Relaxed surfaces of BaNbO3 (P63/mmc)

Miller indices refer to the conventional cell with roughly a = 5.9 Å, c = 14.3 Å. A slab's termination, or an adsorbate's site, needn't be the most stable one. Unless it was free, the lattice is the bulk crystal's, which may come from another functional.

A (10-11) slab (24 Ba, 24 Nb and 72 O atoms), relaxed in RPBE:
120
Lattice="5.9877 0 0 0 30.4266 0 0 0 25.5499" pbc="T T F"
Nb 0 6.669 8.277
O 0 12.654 8.487
Ba 2.994 12.841 8.529
O 2.994 27.638 8.507
Ba 0 27.841 8.551
Ba 2.994 4.27 8.739
O 1.535 7.627 8.733
O 4.453 7.627 8.733
O 0 4.924 8.946
O 1.396 2.322 9.094
O 4.592 2.322 9.094
O 2.994 10.246 9.111
Ba 0 19.914 9.09
Ba 0 10.127 9.166
O 1.452 22.706 9.242
O 4.535 22.706 9.242
Ba 2.994 24.943 9.23
O 1.555 17.642 9.304
O 4.433 17.642 9.304
O 0 25.277 9.33
O 2.994 20.139 9.357
Nb 0 0.919 9.572
Nb 2.994 16.261 9.616
O 1.495 14.778 9.837
O 4.492 14.778 9.837
O 1.48 29.901 9.772
O 4.507 29.901 9.772
Nb 2.994 8.373 10.109
Nb 0 13.475 10.21
Nb 0 23.279 10.213
Nb 2.994 28.573 10.156
Nb 0 3.318 10.334
Nb 2.994 18.67 10.46
O 1.5 12.107 10.821
O 4.488 12.107 10.821
O 1.466 27.281 10.852
O 4.522 27.281 10.852
Nb 2.994 10.699 11.199
O 2.994 6.681 11.317
O 1.508 9.222 11.306
O 4.48 9.222 11.306
Nb 0 25.976 11.332
O 1.543 4.119 11.433
O 4.445 4.119 11.433
O 0 1.456 11.479
Ba 2.994 1.531 11.538
O 2.994 16.581 11.545
Ba 0 16.758 11.456
Ba 2.994 21.93 11.511
O 1.365 24.463 11.532
O 4.623 24.463 11.532
O 0 21.809 11.609
Ba 0 6.932 11.674
O 1.481 19.282 11.774
O 4.507 19.282 11.774
O 0 14.106 12.327
O 2.994 29.203 12.27
Nb 2.994 5.031 12.549
Ba 2.994 14.035 12.472
Ba 0 29.338 12.478
Nb 0 20.093 13.001
Ba 0 11.089 13.078
Ba 2.994 26.213 13.072
O 2.994 11.019 13.223
O 0 26.348 13.28
O 1.513 5.842 13.776
O 4.474 5.842 13.776
O 2.994 3.315 13.941
Ba 2.994 18.192 13.875
O 1.629 0.661 14.018
O 4.359 0.661 14.018
Ba 0 3.194 14.038
O 0 8.544 14.005
Ba 0 23.593 14.012
Ba 2.994 8.367 14.093
O 1.451 21.005 14.117
O 4.537 21.005 14.117
O 2.994 23.668 14.071
O 1.486 15.902 14.244
O 4.502 15.902 14.244
O 0 18.444 14.233
Nb 2.994 29.575 14.218
Nb 0 14.425 14.351
O 1.494 13.017 14.729
O 4.493 13.017 14.729
O 1.528 28.269 14.698
O 4.46 28.269 14.698
Nb 0 6.455 15.089
Nb 2.994 21.807 15.216
Nb 2.994 1.845 15.337
Nb 2.994 11.649 15.34
Nb 0 16.752 15.441
Nb 0 26.978 15.393
O 1.498 10.346 15.713
O 4.489 10.346 15.713
O 1.513 25.65 15.778
O 4.474 25.65 15.778
Nb 0 8.863 15.934
Nb 2.994 24.205 15.978
O 0 4.986 16.193
O 1.439 7.482 16.246
O 4.548 7.482 16.246
O 2.994 30.273 16.219
Ba 0 0.181 16.32
O 1.541 2.419 16.308
O 4.446 2.419 16.308
O 0 14.879 16.439
Ba 2.994 14.998 16.384
Ba 2.994 5.21 16.46
O 1.598 22.802 16.456
O 4.39 22.802 16.456
O 2.994 20.2 16.604
O 1.459 17.498 16.817
O 4.529 17.498 16.817
Ba 0 20.854 16.811
Ba 0 12.283 17.021
Ba 2.994 27.71 16.999
O 0 27.913 17.043
O 2.994 12.471 17.063
Nb 2.994 18.455 17.273

A (10-11) slab with H added as an adsorbate (24 Ba, 1 H, 24 Nb and 72 O atoms), relaxed in RPBE with the first 81 atoms held:
121
Lattice="5.9877 0 0 0 30.4266 0 0 0 25.5499" pbc="T T F"
Nb 0 6.669 7.027
O 0 12.654 7.237
Ba 2.994 12.841 7.279
O 2.994 27.638 7.257
Ba 0 27.841 7.301
Ba 2.994 4.27 7.489
O 1.535 7.627 7.483
O 4.453 7.627 7.483
O 0 4.924 7.696
O 1.396 2.322 7.844
O 4.592 2.322 7.844
Ba 0 19.914 7.84
Ba 0 10.127 7.916
O 2.994 10.246 7.861
O 1.452 22.706 7.992
O 4.535 22.706 7.992
Ba 2.994 24.943 7.98
O 1.555 17.642 8.054
O 4.433 17.642 8.054
O 2.994 20.139 8.107
O 0 25.277 8.08
Nb 0 0.919 8.322
Nb 2.994 16.261 8.366
O 1.48 29.901 8.522
O 4.507 29.901 8.522
O 1.495 14.778 8.587
O 4.492 14.778 8.587
Nb 2.994 8.373 8.859
Nb 2.994 28.573 8.906
Nb 0 13.475 8.96
Nb 0 23.279 8.963
Nb 0 3.318 9.084
Nb 2.994 18.67 9.21
O 1.5 12.107 9.571
O 4.488 12.107 9.571
O 1.466 27.281 9.602
O 4.522 27.281 9.602
Nb 2.994 10.699 9.949
O 2.994 6.681 10.067
O 1.508 9.222 10.056
O 4.48 9.222 10.056
Nb 0 25.976 10.082
O 0 1.456 10.229
O 1.543 4.119 10.183
O 4.445 4.119 10.183
Ba 0 16.758 10.206
Ba 2.994 1.531 10.288
O 2.994 16.581 10.295
Ba 2.994 21.93 10.261
O 1.365 24.463 10.282
O 4.623 24.463 10.282
Ba 0 6.932 10.424
O 0 21.809 10.359
O 1.481 19.282 10.524
O 4.507 19.282 10.524
O 2.994 29.203 11.02
O 0 14.106 11.077
Ba 2.994 14.035 11.222
Ba 0 29.338 11.228
Nb 2.994 5.031 11.299
Ba 0 11.089 11.828
Nb 0 20.093 11.751
Ba 2.994 26.213 11.822
O 2.994 11.019 11.973
O 0 26.348 12.03
O 1.513 5.842 12.526
O 4.474 5.842 12.526
Ba 2.994 18.192 12.625
O 2.994 3.315 12.691
O 1.629 0.661 12.768
O 4.359 0.661 12.768
Ba 0 3.194 12.788
Ba 2.994 8.367 12.843
O 0 8.544 12.755
Ba 0 23.593 12.762
O 2.994 23.668 12.821
O 1.451 21.005 12.867
O 4.537 21.005 12.867
O 1.486 15.902 12.994
O 4.502 15.902 12.994
O 0 18.444 12.983
Nb 2.994 29.572 12.967
Nb 0 14.449 13.097
O 1.528 28.266 13.448
O 4.459 28.266 13.449
O 1.493 13.031 13.477
O 4.495 13.03 13.478
Nb 5.986 6.459 13.841
Nb 2.994 21.783 13.973
Nb 2.995 1.843 14.086
Nb 2.993 11.654 14.088
Nb 0 26.976 14.145
Nb 0 16.79 14.225
O 1.495 10.354 14.46
O 4.489 10.355 14.465
O 1.516 25.64 14.53
O 4.471 25.641 14.532
Nb 5.986 8.868 14.685
Nb 2.994 24.196 14.725
O 0.01 4.991 14.946
O 1.44 7.489 14.994
O 4.546 7.486 14.995
O 2.994 30.273 14.968
Ba 0.002 0.178 15.064
O 1.543 2.419 15.058
O 4.448 2.419 15.055
Ba 2.994 15.004 15.09
Ba 2.983 5.208 15.2
O 0 14.9 15.198
O 1.602 22.79 15.213
O 4.387 22.789 15.212
O 2.993 20.135 15.298
Ba 0 20.8 15.396
O 1.5 17.582 15.515
O 4.486 17.58 15.514
Ba 2.992 27.7 15.743
Ba 0.001 12.297 15.759
O 2.992 12.488 15.806
O 0.003 27.91 15.794
Nb 2.994 18.498 16.212
H 2.997 18.763 18.032

A (10-11) slab with H added as an adsorbate (24 Ba, 1 H, 24 Nb and 72 O atoms), relaxed in RPBE with the first 81 atoms held:
121
Lattice="5.9877 0 0 0 30.4266 0 0 0 25.5499" pbc="T T F"
Nb 0 6.669 7.027
O 0 12.654 7.237
Ba 2.994 12.841 7.279
O 2.994 27.638 7.257
Ba 0 27.841 7.301
Ba 2.994 4.27 7.489
O 1.535 7.627 7.483
O 4.453 7.627 7.483
O 0 4.924 7.696
O 1.396 2.322 7.844
O 4.592 2.322 7.844
Ba 0 19.914 7.84
Ba 0 10.127 7.916
O 2.994 10.246 7.861
O 1.452 22.706 7.992
O 4.535 22.706 7.992
Ba 2.994 24.943 7.98
O 1.555 17.642 8.054
O 4.433 17.642 8.054
O 2.994 20.139 8.107
O 0 25.277 8.08
Nb 0 0.919 8.322
Nb 2.994 16.261 8.366
O 1.48 29.901 8.522
O 4.507 29.901 8.522
O 1.495 14.778 8.587
O 4.492 14.778 8.587
Nb 2.994 8.373 8.859
Nb 2.994 28.573 8.906
Nb 0 13.475 8.96
Nb 0 23.279 8.963
Nb 0 3.318 9.084
Nb 2.994 18.67 9.21
O 1.5 12.107 9.571
O 4.488 12.107 9.571
O 1.466 27.281 9.602
O 4.522 27.281 9.602
Nb 2.994 10.699 9.949
O 2.994 6.681 10.067
O 1.508 9.222 10.056
O 4.48 9.222 10.056
Nb 0 25.976 10.082
O 0 1.456 10.229
O 1.543 4.119 10.183
O 4.445 4.119 10.183
Ba 0 16.758 10.206
Ba 2.994 1.531 10.288
O 2.994 16.581 10.295
Ba 2.994 21.93 10.261
O 1.365 24.463 10.282
O 4.623 24.463 10.282
Ba 0 6.932 10.424
O 0 21.809 10.359
O 1.481 19.282 10.524
O 4.507 19.282 10.524
O 2.994 29.203 11.02
O 0 14.106 11.077
Ba 2.994 14.035 11.222
Ba 0 29.338 11.228
Nb 2.994 5.031 11.299
Ba 0 11.089 11.828
Nb 0 20.093 11.751
Ba 2.994 26.213 11.822
O 2.994 11.019 11.973
O 0 26.348 12.03
O 1.513 5.842 12.526
O 4.474 5.842 12.526
Ba 2.994 18.192 12.625
O 2.994 3.315 12.691
O 1.629 0.661 12.768
O 4.359 0.661 12.768
Ba 0 3.194 12.788
Ba 2.994 8.367 12.843
O 0 8.544 12.755
Ba 0 23.593 12.762
O 2.994 23.668 12.821
O 1.451 21.005 12.867
O 4.537 21.005 12.867
O 1.486 15.902 12.994
O 4.502 15.902 12.994
O 0 18.444 12.983
Nb 2.994 29.581 12.97
Nb 0.001 14.412 13.122
O 1.528 28.269 13.446
O 4.457 28.269 13.446
O 1.513 13.046 13.461
O 4.473 13.049 13.456
Nb 0.008 6.527 13.842
Nb 2.994 21.807 13.968
Nb 2.989 1.867 14.088
Nb 2.999 11.647 14.081
Nb 0.001 26.981 14.147
Nb 0 16.736 14.189
O 1.504 10.398 14.391
O 4.502 10.407 14.392
O 1.515 25.649 14.53
O 4.475 25.647 14.529
Nb 2.995 24.209 14.725
Nb 0.009 8.906 14.791
O 4.516 7.537 14.946
O 5.918 5.06 14.956
O 1.477 7.516 14.957
O 2.989 30.27 14.964
Ba 5.985 0.193 15.073
O 1.527 2.418 15.052
O 4.445 2.409 15.064
Ba 2.996 14.97 15.143
O 5.986 14.878 15.18
O 1.598 22.799 15.202
O 4.389 22.799 15.203
Ba 3.056 5.324 15.27
O 2.993 20.197 15.349
O 1.457 17.49 15.569
O 4.532 17.491 15.57
Ba 0 20.851 15.565
Ba 2.995 27.716 15.746
O 2.997 12.453 15.799
O 5.986 27.914 15.792
Ba 0.007 12.108 15.939
Nb 2.994 18.447 16.011
H 0.01 9.565 16.636
